Relaxed point defects in KNaSb2Li4 (R-3m)

Each is one defect in a periodic cell, named by the atoms that it adds and removes. Nearby atoms may have rearranged, and its site needn't be the most stable one. Unless it was free, the lattice is the bulk crystal's, which may come from another functional.

One Sb vacancy (K6Li24Na6Sb11, charge -3), relaxed in r2SCAN+rVV10:
47
Lattice="4.7683 -8.259 0 2.3842 1.3765 9.1462 -9.5367 -8.259 0" pbc="T T T"
K -2.477 -12.395 0.028
Li 2.44 -9.581 1.527
Li -7.213 -9.62 1.842
Li -2.334 -9.573 1.764
Li -4.786 -5.439 1.827
Li 0.021 -5.363 1.829
Sb -7.093 -6.843 2.42
Sb -4.761 -10.931 2.511
Sb -2.377 -6.82 2.472
Li -4.767 -13.733 2.637
Sb -0.013 -10.969 2.559
Sb 2.314 -6.803 2.574
Sb 0.022 -2.69 2.604
Li -4.781 -8.202 3.425
Li 0.001 -8.193 3.387
Li -2.366 -4.046 3.406
Li -2.426 -12.402 3.56
Li 4.764 -8.138 3.566
Li 2.427 -4.085 3.569
Na 2.392 -9.574 4.429
Na -2.365 -9.578 4.485
Na -4.694 -5.398 4.521
Na -0.017 -5.414 4.543
Na 2.313 -1.28 4.655
Li 2.232 -6.947 5.528
Li -4.774 -10.963 5.582
Li 0.017 -10.918 5.645
Li -6.989 -6.848 5.562
Li -2.387 -6.831 5.638
Li -0.088 -2.694 5.58
Na 4.745 -5.679 5.928
Sb -2.277 -12.282 6.493
Sb -4.662 -8.212 6.493
Sb -0.085 -8.172 6.565
Sb -2.422 -4.098 6.566
Sb 2.278 -3.96 6.604
Li 4.8 -8.349 6.845
Li -2.376 -9.581 7.176
Li 2.27 -9.539 7.238
Li -4.749 -5.492 7.223
Li -0.021 -5.43 7.242
Li 2.571 -1.158 7.484
K 2.474 -6.69 9.033
K -2.469 -14.774 9.136
K -4.62 -11.271 9.078
K -2.408 -6.859 9.09
K -0.023 -2.693 9.124

One Sb vacancy (K6Li24Na6Sb11, charge -1, atomic moments summing to 0.6 μB), relaxed in r2SCAN+rVV10:
47
Lattice="4.7683 -8.259 0 2.3842 1.3765 9.1462 -9.5367 -8.259 0" pbc="T T T"
K -0.026 -0.029 0.044
K -7.125 -12.352 0.054
Li -0.088 -5.529 1.66
Li -4.766 -13.764 1.87
Li -2.456 -9.665 1.916
Li -7.201 -9.644 1.925
Li -4.829 -5.531 1.895
Li 2.344 -9.629 2.007
Sb -2.451 -6.913 2.465
Sb 2.313 -6.861 2.498
Sb -0.029 -2.808 2.536
Sb -4.808 -11.036 2.575
Sb -0.073 -11.049 2.611
Sb -7.189 -6.913 2.555
Li -0.014 -8.317 3.437
Li 4.664 -8.321 3.448
Li -2.431 -4.102 3.446
Li -2.437 -12.438 3.473
Li -4.808 -8.286 3.454
Li 2.318 -4.186 3.478
Na -0.163 -5.618 4.438
Na -2.42 -9.641 4.593
Na -4.756 -5.524 4.583
Na 2.34 -1.42 4.625
Na 4.702 -5.584 4.659
Na 2.325 -9.634 5.059
Li 0.025 -2.952 5.507
Li 2.221 -6.815 5.637
Li -4.8 -11.056 5.735
Li -0.063 -11.043 5.663
Li -7.12 -6.918 5.671
Li -2.449 -6.916 5.716
Sb -0.124 -8.247 6.535
Sb -2.42 -4.184 6.545
Sb -2.431 -12.441 6.65
Sb -4.785 -8.304 6.61
Sb 2.328 -4.156 6.645
Li 4.713 -8.309 6.704
Li -0.075 -5.538 7.229
Li -2.39 -9.668 7.281
Li -4.802 -5.537 7.307
Li 2.454 -1.453 7.361
Li 4.646 -5.451 7.495
K 0.2 -10.898 9.002
K -0.24 -2.661 9.037
K 2.241 -7.12 9.078
K -2.417 -6.909 9.134

One Sb vacancy (K6Li24Na6Sb11, charge -2, atomic moments summing to 0.9 μB), relaxed in r2SCAN+rVV10:
47
Lattice="4.7683 -8.259 0 2.3842 1.3765 9.1462 -9.5367 -8.259 0" pbc="T T T"
K -2.515 -12.407 0.054
Li 2.406 -9.556 1.684
Li -7.192 -9.614 1.82
Li -2.356 -9.561 1.773
Li -4.79 -5.438 1.812
Li 0.013 -5.401 1.808
Sb -0.011 -10.953 2.496
Sb -4.764 -10.931 2.54
Sb -7.1 -6.849 2.474
Sb -2.385 -6.816 2.488
Sb 0.009 -2.7 2.48
Li -4.777 -13.732 2.627
Sb 2.31 -6.818 2.557
Li -2.368 -4.032 3.349
Li 0.01 -8.204 3.368
Li -4.783 -8.213 3.46
Li 2.409 -4.1 3.549
Li -2.433 -12.387 3.556
Li 4.77 -8.112 3.572
Na -2.351 -9.576 4.504
Na 2.437 -9.553 4.495
Na -4.688 -5.389 4.514
Na -0.069 -5.428 4.518
Na 2.306 -1.33 4.619
Li -7.034 -6.822 5.528
Li 2.282 -6.804 5.528
Li -4.766 -10.925 5.605
Li -0.041 -2.722 5.64
Li 0.041 -10.906 5.659
Li -2.394 -6.845 5.694
Na 4.772 -5.547 5.913
Sb -2.239 -12.253 6.505
Sb -4.719 -8.211 6.574
Sb -0.033 -8.172 6.599
Sb -2.415 -4.107 6.571
Sb 2.282 -4.001 6.582
Li 4.777 -8.316 6.756
Li -2.359 -9.566 7.205
Li -4.752 -5.476 7.219
Li -0.012 -5.436 7.229
Li 2.273 -9.627 7.263
Li 2.519 -1.333 7.416
K 2.495 -6.701 8.992
K -2.473 -14.823 9.11
K -4.607 -11.261 9.078
K -2.402 -6.849 9.118
K -0.022 -2.707 9.096

One interstitial Sb atom (K6Li24Na6Sb13, charge +3), loosely relaxed in r2SCAN+rVV10:
49
Lattice="4.7683 -8.259 0 2.3842 1.3765 9.1462 -9.5367 -8.259 0" pbc="T T T"
K -0.294 -8.667 0.287
Li 2.57 -9.59 1.05
Li -0.128 -5.68 1.526
Li -4.782 -13.804 1.948
Li -7.084 -9.603 1.929
Sb 2.307 -6.927 1.944
Li -4.836 -5.767 1.918
Li -2.594 -9.76 1.955
Sb -0.069 -2.897 2.421
Sb -2.44 -7.105 2.468
Sb -0.009 -11.25 2.587
Sb -4.824 -11.101 2.613
Sb -7.208 -6.946 2.636
Li 4.722 -8.35 3.133
Li -2.466 -4.637 3.266
Li -4.818 -8.354 3.522
Li -0.017 -8.393 3.454
Li 2.445 -4.242 3.459
Li -2.499 -12.517 3.614
Sb 2.368 -10.319 3.976
Na 0.015 -5.559 4.405
Na -2.474 -9.721 4.629
Na -4.922 -5.625 4.584
Na 2.382 -1.361 4.681
Na 2.486 -7.43 4.76
Na 4.843 -5.51 4.895
Li -2.418 -6.967 5.516
Li -0.097 -11.013 5.703
Li -4.788 -11.016 5.758
Li -7.177 -6.921 5.811
Li 0.028 -2.684 5.76
Sb -2.403 -4.168 6.273
Sb -2.374 -12.381 6.623
Sb -4.748 -8.262 6.611
Sb -0.031 -8.207 6.561
Sb 2.348 -4.128 6.589
Li 2.344 -9.652 6.813
Sb 4.758 -8.246 6.9
Li 2.417 -6.708 6.998
Li -0.036 -5.481 7.123
Li -4.768 -5.492 7.178
Li -2.364 -9.644 7.289
Li 2.379 -1.397 7.437
Li 4.807 -5.47 7.818
K -0.213 -2.93 9.043
K -0.014 -11.074 9.119
K -4.677 -10.894 9.104
K -2.409 -6.977 9.094
K -6.862 -6.77 9.055

One interstitial Sb atom (K6Li24Na6Sb13, charge -1), loosely relaxed in r2SCAN+rVV10:
49
Lattice="4.7683 -8.259 0 2.3842 1.3765 9.1462 -9.5367 -8.259 0" pbc="T T T"
K -2.414 -4.313 0.041
K -0.504 -8.167 0.205
Li 2.395 -9.735 1.673
Li -4.774 -13.677 1.776
Li -0.007 -5.463 1.786
Li -7.137 -9.586 1.917
Li -4.762 -5.449 1.9
Li -2.435 -9.66 2.018
Sb 2.345 -6.807 2.249
Sb -7.098 -6.818 2.413
Sb -4.765 -10.995 2.516
Sb 0.038 -2.801 2.485
Sb -2.437 -6.863 2.65
Sb -0.043 -11.025 2.669
Li 4.715 -8.165 2.955
Li 2.402 -4.173 3.271
Li -0.046 -8.286 3.379
Li -2.425 -12.415 3.491
Li -4.781 -8.236 3.472
Li -2.297 -4.147 3.546
Na 2.259 -9.543 4.373
Na -6.988 -9.882 4.547
Na 0.346 -5.723 4.484
Na -4.766 -5.469 4.582
Na -2.377 -9.652 4.668
Na 4.631 -5.574 4.662
Li -0.033 -2.987 5.415
Sb 4.844 -8.586 5.544
Li -7.172 -6.942 5.499
Li -2.346 -6.843 5.637
Li 0.017 -11.006 5.685
Li -4.736 -11.067 5.797
Li 2.621 -6.965 6.312
Sb -2.386 -12.399 6.631
Sb -4.775 -8.265 6.555
Sb 0.025 -8.261 6.567
Sb 2.371 -4.154 6.621
Sb -2.378 -4.144 6.59
Li -0.042 -5.508 7.11
Li 2.627 -9.623 7.154
Li -4.724 -5.493 7.248
Li 2.067 -1.284 7.24
Li -2.355 -9.646 7.337
Li 4.738 -5.329 7.842
Sb 4.568 -7.974 8.241
K 0.147 -10.92 9.109
K -4.873 -10.812 9.094
K -2.363 -6.853 9.131
K -6.838 -6.759 9.085

One interstitial Sb atom (K6Li24Na6Sb13, charge +2, atomic moments summing to 0.5 μB), loosely relaxed in r2SCAN+rVV10:
49
Lattice="4.7683 -8.259 0 2.3842 1.3765 9.1462 -9.5367 -8.259 0" pbc="T T T"
K -0.285 -8.639 0.249
Li 2.557 -9.479 1.09
Li -0.129 -5.636 1.534
Sb 2.324 -6.806 1.85
Li -4.755 -13.76 1.928
Li -7.08 -9.584 1.94
Li -4.822 -5.768 1.88
Li -2.557 -9.75 1.96
Sb -0.024 -2.872 2.285
Sb -2.42 -7.082 2.509
Sb -0.035 -11.248 2.552
Sb -4.805 -11.075 2.619
Sb -7.211 -6.935 2.65
Li 4.696 -8.343 3.073
Li 0.002 -8.409 3.417
Li 2.44 -4.249 3.386
Li -2.52 -4.644 3.46
Li -2.5 -12.515 3.632
Li -4.819 -8.36 3.554
Sb 2.438 -10.324 3.818
Na 0 -5.519 4.464
Na -2.423 -9.708 4.632
Na 2.451 -7.49 4.645
Na -4.916 -5.648 4.615
Na 2.29 -1.396 4.692
Na 4.813 -5.51 4.917
Li -2.405 -6.958 5.629
Li 0.01 -11.062 5.686
Li -4.798 -11.011 5.735
Li -7.19 -6.929 5.789
Li -0.091 -2.745 5.835
Sb 0.001 -8.245 6.535
Sb -2.37 -12.388 6.612
Sb -4.771 -8.296 6.597
Sb -2.415 -4.276 6.587
Sb 2.321 -4.127 6.575
Li 2.346 -9.719 6.722
Sb 4.737 -8.244 6.853
Li 2.41 -6.727 6.9
Li -4.754 -5.544 7.223
Li -0.057 -5.528 7.218
Li -2.333 -9.658 7.266
Li 2.348 -1.408 7.464
Li 4.779 -5.445 7.853
K -6.868 -6.749 9.025
K 0.034 -11.079 9.099
K -4.648 -10.84 9.065
K -2.398 -6.995 9.115
K -0.224 -2.881 9.104

One interstitial K atom (K7Li24Na6Sb12, charge +1), relaxed in r2SCAN+rVV10:
49
Lattice="4.7683 -8.259 0 2.3842 1.3765 9.1462 -9.5367 -8.259 0" pbc="T T T"
K -7.13 -12.397 0.037
K -4.766 -8.268 0.045
K -9.431 -8.235 0.013
K -0.064 -7.988 0.047
K -2.727 -12.588 0.082
K -2.077 -4.352 0.053
Li 2.458 -9.599 1.514
Li -2.405 -9.653 1.945
Li -7.118 -9.647 1.896
Li -4.817 -13.798 2.02
Li -4.775 -5.54 1.966
Li 0.075 -5.503 2.041
Sb 0.03 -2.767 2.531
Sb -4.77 -11.032 2.604
Sb -7.148 -6.91 2.608
Sb -2.374 -6.907 2.593
Sb 2.392 -6.917 2.566
Sb -0.016 -11.033 2.794
Li 4.826 -8.268 3.448
Li -2.414 -12.424 3.533
Li -4.769 -8.291 3.51
Li -0.014 -8.266 3.545
Li -2.387 -4.216 3.493
Li 2.409 -4.15 3.498
Na 2.452 -9.7 4.064
Na -2.412 -9.651 4.634
Na -4.807 -5.546 4.628
Na 2.399 -1.401 4.615
Na -0.002 -5.498 4.65
Na 4.785 -5.53 4.679
Li -4.769 -11.021 5.727
Li -0.029 -11.028 5.727
Li -7.159 -6.912 5.74
Li -2.4 -6.896 5.698
Li 2.378 -6.89 5.712
Li 0.01 -2.751 5.738
Li 2.339 -9.62 6.42
Sb -2.406 -12.422 6.632
Sb -4.765 -8.271 6.634
Sb -2.386 -4.152 6.605
Sb 2.39 -4.15 6.588
Sb -0.027 -8.257 6.662
Sb 4.757 -8.283 6.725
Li -2.415 -9.647 7.309
Li -4.746 -5.54 7.28
Li -0.047 -5.534 7.28
Li 2.415 -1.391 7.326
Li 4.78 -5.528 7.372
K 2.333 -9.779 8.789

Sb in place of one K atom (K5Li24Na6Sb13, charge +2), loosely relaxed in r2SCAN+rVV10:
48
Lattice="4.7683 -8.259 0 2.3842 1.3765 9.1462 -9.5367 -8.259 0" pbc="T T T"
K -2.276 -12.338 0.096
K -0.075 -8.272 0.11
K -4.639 -8.173 0.09
K -2.398 -4.198 0.081
K 2.284 -4.216 0.072
Li -7.23 -9.571 1.538
Li 2.448 -9.612 1.631
Li -4.773 -13.816 1.667
Li -0.048 -5.535 1.894
Li -2.377 -9.643 1.973
Li -4.734 -5.476 1.963
Li 4.764 -8.269 2.547
Sb -7.119 -6.872 2.525
Sb -0.007 -2.778 2.522
Sb -4.777 -11.012 2.572
Sb 0.011 -11.015 2.649
Sb 2.356 -6.885 2.561
Sb -2.395 -6.903 2.707
Li -2.399 -12.42 3.379
Li -4.796 -8.286 3.362
Li 2.401 -4.136 3.409
Li 0.023 -8.292 3.51
Li -2.389 -4.121 3.487
Na 2.513 -9.593 4.412
Na 4.71 -5.666 4.44
Na 2.22 -1.377 4.367
Na 0.017 -5.496 4.571
Na -2.332 -9.619 4.662
Na -4.711 -5.483 4.671
Li -7.154 -6.903 5.448
Li -4.9 -11.104 5.636
Li 0.14 -10.974 5.69
Li 2.342 -6.853 5.758
Li -2.326 -6.804 5.756
Li 0.027 -2.803 5.756
Sb 2.362 -4.167 6.596
Sb -2.396 -12.506 6.74
Sb -0.02 -8.288 6.686
Sb -2.338 -4.086 6.652
Sb -4.856 -8.195 6.832
Sb 4.868 -8.214 6.824
Li 2.363 -9.663 7.336
Li 0.011 -5.521 7.296
Li 4.653 -5.485 7.341
Li 2.385 -1.503 7.317
Li -4.671 -5.419 7.512
Li -2.363 -9.66 7.609
Sb -7.228 -6.913 8.373

Sb in place of one K atom (K5Li24Na6Sb13, charge -2), loosely relaxed in r2SCAN+rVV10:
48
Lattice="4.7683 -8.259 0 2.3842 1.3765 9.1462 -9.5367 -8.259 0" pbc="T T T"
K 0.218 -8.286 0.04
K -2.439 -3.914 0.092
Sb -8.276 -7.832 0.271
Li 3.754 -8.954 1.322
Li -2.471 -9.699 1.601
Li -4.868 -5.516 1.756
Li -4.883 -14.018 1.893
Li -7.383 -9.748 1.884
Li -0.058 -5.518 1.897
Sb -4.892 -11.071 2.352
Sb -2.474 -6.92 2.368
Sb -0.152 -11.072 2.472
Sb 2.285 -6.887 2.712
Sb -7.251 -6.895 2.81
Sb -0.065 -2.879 2.764
Li -4.864 -8.365 3.341
Li -2.58 -12.376 3.384
Li -0.124 -8.257 3.414
Li 2.375 -4.168 3.429
Li -2.445 -4.234 3.455
Li 4.73 -8.233 3.789
Na 2.234 -9.711 4.113
Na -2.492 -9.674 4.353
Na -4.846 -5.481 4.47
Na 0.028 -5.451 4.714
Na 2.295 -1.495 4.714
Na 4.624 -5.473 4.972
Li -4.856 -10.996 5.587
Li -0.071 -10.979 5.572
Li -2.436 -6.869 5.597
Li -7.197 -6.928 5.688
Li 2.307 -6.898 5.794
Li -0.104 -2.725 5.796
Sb -4.777 -8.289 6.241
Sb -2.466 -12.289 6.273
Sb -0.078 -8.251 6.594
Sb -2.474 -4.146 6.575
Sb 4.727 -8.23 6.686
Sb 2.281 -4.048 6.737
Li 2.282 -9.667 7.108
Li -2.468 -9.627 7.106
Li -4.915 -5.512 7.157
Li -0.041 -5.474 7.498
Li 2.445 -0.987 7.544
Li 5.995 -5.909 8.011
K -0.218 -11.233 9.048
K -2.587 -6.964 9.037
K 4.731 -2.803 9.051

Sb in place of one K atom (K5Li24Na6Sb13, charge -4), loosely relaxed in r2SCAN+rVV10:
48
Lattice="4.7683 -8.259 0 2.3842 1.3765 9.1462 -9.5367 -8.259 0" pbc="T T T"
K -2.122 -3.763 0.023
K -7.108 -12.325 0.08
Li -4.898 -14.82 1.376
Li -8.087 -9.202 1.421
Li -2.331 -9.607 1.55
Li 2.762 -9.433 1.897
Li 0.052 -5.496 1.987
Li -4.685 -5.419 1.973
Sb -4.699 -10.975 2.422
Sb -2.336 -6.861 2.402
Sb 0.109 -10.932 2.512
Sb -7.047 -6.801 2.634
Sb 2.273 -6.774 2.9
Sb 0.07 -2.907 2.861
Li -4.709 -8.226 3.342
Li -2.295 -12.336 3.387
Li 0.008 -8.212 3.394
Li 4.676 -8.307 3.466
Li -2.316 -4.183 3.522
Li 2.44 -4.112 3.564
Na -4.694 -13.704 4.302
Na -7.073 -9.62 4.314
Na -2.415 -9.63 4.375
Na 2.347 -9.68 4.543
Na 0.102 -5.464 4.821
Na -4.748 -5.502 4.889
Li -4.759 -11.014 5.65
Li 0.021 -10.942 5.699
Li -7.253 -6.951 5.681
Li 2.442 -6.808 5.746
Li 0.091 -2.766 5.719
Li -2.305 -6.874 5.763
Sb 4.619 -8.37 6.15
Sb -4.634 -8.3 6.32
Sb -2.338 -12.26 6.358
Sb -2.323 -4.143 6.659
Sb 0.035 -8.225 6.815
Sb 2.499 -4.074 6.792
Li 2.443 -9.659 7.242
Li -2.37 -9.625 7.176
Li 5.144 -5.653 7.276
Li 2.427 -1.026 7.268
Li 0.106 -5.443 7.644
Li -5.818 -6.13 7.762
Sb 6.55 -7.279 8.997
K -0.08 -11.224 9.116
K -2.652 -6.864 9.133
K 2.9 -6.861 9.14

Sb in place of one K atom (K5Li24Na6Sb13, charge -1, atomic moments summing to 0.4 μB), loosely relaxed in r2SCAN+rVV10:
48
Lattice="4.7683 -8.259 0 2.3842 1.3765 9.1462 -9.5367 -8.259 0" pbc="T T T"
K 0.158 -8.35 0.056
K -2.458 -3.922 0.095
Sb -8.376 -7.651 0.161
Li 3.739 -8.946 1.265
Li -2.478 -9.685 1.657
Li -7.411 -9.722 1.833
Li -4.843 -5.503 1.758
Li -0.066 -5.532 1.869
Li -4.904 -13.914 1.958
Sb -4.896 -11.048 2.41
Sb -2.48 -6.924 2.413
Sb -0.16 -11.082 2.505
Sb -7.244 -6.933 2.727
Sb 2.297 -6.895 2.675
Sb -0.047 -2.861 2.705
Li -4.833 -8.364 3.339
Li -2.552 -12.376 3.386
Li -0.112 -8.266 3.426
Li -2.434 -4.229 3.448
Li 2.361 -4.173 3.426
Li 4.726 -8.252 3.759
Na 2.259 -9.729 4.087
Na -2.465 -9.667 4.407
Na -4.824 -5.497 4.464
Na 0.029 -5.461 4.685
Na 2.311 -1.521 4.671
Na 4.61 -5.484 4.952
Li -0.039 -10.986 5.577
Li -2.409 -6.864 5.623
Li -4.856 -11.02 5.686
Li -7.193 -6.941 5.751
Li 2.31 -6.919 5.8
Li -0.081 -2.737 5.781
Sb -2.438 -12.332 6.321
Sb -4.768 -8.282 6.375
Sb -0.077 -8.255 6.6
Sb -2.44 -4.142 6.56
Sb 4.731 -8.261 6.654
Sb 2.317 -4.079 6.741
Li 2.298 -9.672 7.07
Li -4.811 -5.452 7.125
Li -2.431 -9.644 7.16
Li -0.027 -5.479 7.475
Li 2.4 -1.117 7.502
Li 5.658 -5.891 7.925
K -0.143 -11.142 9.063
K -2.58 -6.916 9.06
K 4.735 -2.834 9.1

Sb in place of one K atom (K5Li24Na6Sb13, charge -3, atomic moments summing to 0.4 μB), loosely relaxed in r2SCAN+rVV10:
48
Lattice="4.7683 -8.259 0 2.3842 1.3765 9.1462 -9.5367 -8.259 0" pbc="T T T"
K 0.231 -8.286 0.009
K -2.324 -3.934 0.024
Sb -8.617 -7.781 0.195
Li 3.589 -8.948 1.34
Li -2.481 -9.714 1.528
Li -4.842 -5.512 1.781
Li -4.879 -14.065 1.862
Li -7.439 -9.607 1.915
Li -0.035 -5.524 1.932
Sb -4.896 -11.086 2.322
Sb -2.443 -6.93 2.33
Sb -0.108 -11.056 2.446
Sb 2.258 -6.873 2.758
Sb -0.059 -2.873 2.758
Sb -7.125 -6.854 2.9
Li -2.533 -12.39 3.378
Li -4.853 -8.384 3.354
Li -0.102 -8.284 3.376
Li -2.425 -4.221 3.413
Li 2.37 -4.145 3.466
Li 4.813 -8.244 3.664
Na 2.286 -9.683 4.187
Na -2.48 -9.687 4.318
Na -4.776 -5.485 4.49
Na 0.029 -5.505 4.726
Na 4.652 -5.52 4.882
Na 2.3 -1.483 4.906
Li -4.831 -11.038 5.556
Li -0.065 -10.992 5.592
Li -2.406 -6.916 5.646
Li -7.125 -6.869 5.658
Li 2.32 -6.929 5.793
Li -0.106 -2.791 5.766
Sb -4.69 -8.349 6.204
Sb -2.461 -12.274 6.254
Sb -0.062 -8.295 6.648
Sb 4.721 -8.29 6.619
Sb -2.487 -4.198 6.597
Sb 2.299 -4.17 6.681
Li -2.448 -9.657 7.106
Li 2.298 -9.713 7.158
Li -5.011 -5.634 7.16
Li -0.05 -5.537 7.527
Li 2.586 -0.307 7.831
Li 5.821 -5.88 7.869
K 4.676 -2.77 9.025
K -0.254 -11.309 9.063
K -2.775 -6.957 9.074

Sb in place of one Na atom (K6Li24Na5Sb13, charge -2), loosely relaxed in r2SCAN+rVV10:
48
Lattice="4.7683 -8.259 0 2.3842 1.3765 9.1462 -9.5367 -8.259 0" pbc="T T T"
K 4.704 -8.274 0.009
K -2.573 -12.476 0.242
K -4.976 -8.388 0.166
Li -4.577 -5.545 1.34
Li -2.315 -9.438 1.366
Sb 0.091 -10.971 1.654
Li 0.062 -5.458 1.945
Li -4.72 -13.715 2.018
Li -7.085 -9.582 1.992
Li 2.545 -9.551 2.335
Sb 2.459 -6.755 2.429
Sb 0.159 -2.731 2.391
Sb -4.702 -10.958 2.647
Sb -7.109 -6.855 2.6
Sb -2.272 -6.825 2.662
Li 0.143 -8.244 2.914
Li -2.257 -4.039 2.968
Li 2.408 -4.093 3.378
Li 4.796 -8.258 3.487
Li -2.494 -12.462 3.624
Li -4.702 -8.212 3.628
Sb 1.004 -10.453 4.274
Na -1.996 -9.588 4.452
Na -4.537 -5.205 4.474
Na 4.401 -5.641 4.713
Na 2.207 -1.538 4.676
Na 0.174 -5.54 4.886
Li 2.155 -7.989 5.141
Li -0.952 -2.473 5.202
Li -4.716 -10.971 5.625
Li -7.123 -6.846 5.563
Li -2.322 -6.837 5.975
Li -0.003 -11.037 6.523
Sb 4.795 -8.244 6.475
Sb -2.374 -12.395 6.628
Sb -4.758 -8.23 6.6
Sb 2.467 -4.062 6.654
Li -2.437 -9.626 7.234
Li 4.853 -5.461 7.242
Li 2.472 -1.318 7.239
Sb -0.071 -8.191 7.258
Li -4.802 -5.57 7.309
Sb -2.366 -4.227 7.319
Li 2.364 -9.647 7.452
Li 0.021 -5.478 7.724
K 2.665 -6.74 8.874
K 0.274 -2.56 8.889
K -4.705 -10.98 9.112

Sb in place of one Na atom (K6Li24Na5Sb13, charge +1, atomic moments summing to 0.5 μB), relaxed in r2SCAN+rVV10:
48
Lattice="4.7683 -8.259 0 2.3842 1.3765 9.1462 -9.5367 -8.259 0" pbc="T T T"
K -2.381 -12.37 0.033
K -4.814 -8.25 0.046
K 0.006 -8.317 -0.001
Li -4.725 -13.777 1.849
Li 2.518 -9.695 1.845
Li -7.101 -9.626 1.824
Li -0.036 -5.576 1.787
Li -2.41 -9.59 1.872
Li -4.742 -5.528 1.918
Sb 0.137 -2.866 2.311
Sb -4.747 -11.036 2.549
Sb -7.145 -6.873 2.539
Sb -2.389 -6.881 2.537
Sb 0.029 -11.002 2.592
Sb 2.368 -6.953 2.576
Li 4.754 -8.378 3.42
Li -2.298 -4.136 3.392
Li -4.774 -8.261 3.493
Li -0.06 -8.248 3.49
Li 2.412 -4.14 3.451
Li -2.416 -12.422 3.556
Sb 2.305 -9.655 4.487
Na -7.133 -9.651 4.56
Na -2.424 -9.633 4.621
Na 4.734 -5.568 4.557
Na -4.748 -5.476 4.611
Na 0.006 -5.507 4.569
Li -7.145 -6.869 5.624
Li -0.016 -2.735 5.623
Li -4.784 -11.031 5.671
Li -2.42 -6.884 5.703
Li 2.304 -6.919 5.734
Li -0.019 -10.925 5.757
Sb -2.401 -12.402 6.616
Sb -4.797 -8.255 6.604
Sb 4.743 -8.274 6.569
Sb -2.4 -4.094 6.554
Sb 2.363 -4.143 6.592
Sb -0.144 -8.167 6.824
Li 2.277 -9.594 7.15
Li 4.73 -5.511 7.242
Li -2.445 -9.655 7.339
Li -4.815 -5.51 7.302
Li 0.011 -5.458 7.327
Li 2.382 -1.427 7.297
K -4.738 -11.039 9.091
K -7.136 -6.897 9.104
K -0.04 -2.731 9.099

Sb in place of one Na atom (K6Li24Na5Sb13, charge -1, atomic moments summing to 0.4 μB), loosely relaxed in r2SCAN+rVV10:
48
Lattice="4.7683 -8.259 0 2.3842 1.3765 9.1462 -9.5367 -8.259 0" pbc="T T T"
K 4.697 -8.283 0.004
K -4.892 -8.392 0.083
K -2.519 -12.43 0.226
Li -4.638 -5.594 1.475
Li -2.394 -9.474 1.671
Li 0.056 -5.46 1.85
Sb 0.031 -10.978 1.916
Li -7.095 -9.578 1.939
Li -4.722 -13.725 1.97
Li 2.539 -9.532 2.389
Sb 2.452 -6.75 2.419
Sb 0.137 -2.739 2.423
Sb -4.713 -10.958 2.613
Sb -7.105 -6.862 2.569
Sb -2.295 -6.827 2.649
Li 0.136 -8.165 3.049
Li -2.217 -4.076 3.066
Li 2.422 -4.083 3.365
Li 4.819 -8.245 3.477
Li -2.504 -12.47 3.555
Li -4.709 -8.211 3.607
Sb 1.111 -10.381 4.485
Na -2.046 -9.681 4.521
Na -4.645 -5.198 4.471
Na 4.483 -5.58 4.701
Na 2.276 -1.489 4.65
Na 0.203 -5.49 4.759
Li 2.312 -7.81 5.14
Li -0.685 -2.479 5.294
Li -4.742 -10.974 5.638
Li -7.124 -6.857 5.57
Li -2.373 -6.845 5.787
Sb 4.809 -8.222 6.499
Sb -2.409 -12.419 6.597
Li -0.066 -11.142 6.558
Sb -4.768 -8.251 6.584
Sb 2.431 -4.064 6.647
Sb -0.074 -8.214 6.962
Li -2.47 -9.651 7.236
Sb -2.358 -4.234 7.24
Li 2.437 -1.335 7.247
Li 2.386 -9.65 7.285
Li -4.816 -5.611 7.316
Li 4.801 -5.479 7.281
Li 0.077 -5.436 7.537
K 2.577 -6.817 8.928
K 0.192 -2.549 8.962
K -4.725 -10.982 9.102

Sb in place of one Li atom (K6Li23Na6Sb13, charge -2), loosely relaxed in r2SCAN+rVV10:
48
Lattice="4.7683 -8.259 0 2.3842 1.3765 9.1462 -9.5367 -8.259 0" pbc="T T T"
K -4.874 -8.218 0.025
K 0.21 -7.992 0.03
K -2.532 -12.358 0.096
K -2.446 -4.079 0.09
Sb 0.29 -2.288 0.806
Li -2.355 -9.503 1.766
Li -4.751 -5.383 1.846
Li 2.637 -9.59 1.91
Li -7.117 -9.475 1.878
Li 0.078 -5.087 1.92
Sb 0.032 -10.896 2.532
Sb -2.362 -6.769 2.537
Sb -7.066 -6.723 2.537
Sb -4.759 -10.866 2.585
Sb 2.292 -6.746 2.649
Li -4.769 -13.6 2.776
Li 0.015 -8.183 3.329
Li -4.764 -8.154 3.477
Sb -0.104 -2.853 3.507
Li -2.421 -12.29 3.553
Na 4.787 -8.095 3.662
Li -2.48 -4.115 3.67
Li 2.444 -4.143 3.806
Na -2.361 -9.502 4.497
Na -4.835 -5.447 4.567
Na -7.095 -9.598 4.701
Na 2.278 -9.5 4.728
Na -0.021 -5.624 4.682
Li -4.75 -10.979 5.596
Li -7.227 -6.766 5.638
Li -0.003 -10.909 5.749
Li -2.438 -6.783 5.739
Li 2.458 -6.725 5.663
Li 0.025 -2.609 6.14
Sb -2.323 -12.242 6.463
Sb -4.768 -8.163 6.477
Li 4.751 -5.4 6.468
Sb -0.031 -8.168 6.71
Sb 2.385 -4.062 6.715
Sb 4.719 -8.119 6.757
Sb -2.437 -4.056 6.777
Li -2.431 -9.531 7.197
Li -4.801 -5.47 7.275
Li 0.024 -5.442 7.398
Li 2.376 -1.286 7.403
Li 2.349 -9.496 7.471
K -2.639 -14.394 9.105
K -4.443 -11.216 9.106
